Relaxed surfaces of MgLiGeS3 (P-31m)

Miller indices refer to the conventional cell with roughly a = 6.3 Å, c = 6.6 Å. A slab's termination, or an adsorbate's site, needn't be the most stable one. Unless it was free, the lattice is the bulk crystal's, which may come from another functional.

A (0001) slab (4 Ge, 4 Li, 4 Mg and 12 S atoms), relaxed in r2SCAN+rVV10:
24
Lattice="6.2518 0 0 -3.1259 5.4142 0 0 0 27.5251" pbc="T T F"
Li 3.126 1.805 7.613
S 1.073 1.868 8.782
S -2.045 3.551 8.782
S 0.972 5.409 8.782
Ge 0 0 9.296
Mg 0 3.609 10.393
Mg 3.126 1.805 10.506
Ge 0 0 11.646
S -1.073 1.886 12.122
S 2.029 3.542 12.122
S -0.957 5.4 12.122
Li 3.126 1.805 13.772
Li 0 3.609 13.753
S 4.082 0.014 15.403
S 1.097 1.872 15.403
S 4.198 3.528 15.403
Ge 0 0 15.879
Mg 0 3.609 17.019
Mg 3.126 1.805 17.132
Ge 0 0 18.229
S 2.154 0.005 18.743
S 5.171 1.863 18.743
S 2.053 3.546 18.743
Li 0 3.609 19.912

A (10-10) slab (4 Ge, 4 Li, 4 Mg and 12 S atoms), relaxed in r2SCAN+rVV10:
24
Lattice="6.2518 0 0 0 6.6025 0 0 0 23.4881" pbc="T T F"
S 1.805 1.651 7.084
S 4.447 4.952 7.084
Mg 0 0 7.646
Li 0 3.301 7.657
Ge 2.969 1.174 8.896
Ge 3.283 5.429 8.896
S 5.144 1.714 9.092
S 1.108 4.889 9.092
S 1.981 1.626 10.859
Li 0 3.301 10.946
S 4.271 4.976 10.859
Mg 0 0 10.951
Mg 3.126 0 12.537
Li 3.126 3.301 12.542
S 5.107 1.626 12.63
S 1.145 4.976 12.63
S 2.018 1.714 14.396
S 4.234 4.889 14.396
Ge 6.095 1.174 14.592
Ge 0.157 5.429 14.592
Mg 3.126 0 15.842
Li 3.126 3.301 15.832
S 4.931 1.651 16.404
S 1.321 4.952 16.404

A (0001) slab (6 Ge, 6 Li, 6 Mg and 18 S atoms), relaxed in r2SCAN+rVV10 with the first 14 atoms held:
36
Lattice="6.2518 0 0 -3.1259 5.4142 0 0 0 34.1276" pbc="T T F"
Li 3.126 1.805 13.763
Li 0 3.609 13.763
S 4.085 0 15.4
S 1.084 1.877 15.4
S -2.042 3.537 15.4
Ge 0 0 15.886
Mg 3.126 1.805 17.064
Mg 0 3.609 17.064
Ge 0 0 18.242
S 2.167 0 18.727
S -1.084 1.877 18.727
S 2.042 3.537 18.727
Li 3.126 1.805 20.365
Li 0 3.609 20.365
Li 3.126 1.805 7.613
S 1.073 1.868 8.782
S -2.045 3.551 8.782
S 0.972 5.409 8.782
Ge 0 0 9.296
Mg 0 3.609 10.393
Mg 3.126 1.805 10.506
Ge 0 0 11.646
S -1.073 1.886 12.122
S 2.029 3.542 12.122
S -0.957 5.4 12.122
S 4.082 0.014 22.006
S 1.097 1.872 22.006
S 4.198 3.528 22.006
Ge 0 0 22.481
Mg 0 3.609 23.622
Mg 3.126 1.805 23.734
Ge 0 0 24.831
S 2.154 0.005 25.346
S 5.171 1.863 25.346
S 2.053 3.546 25.346
Li 0 3.609 26.515
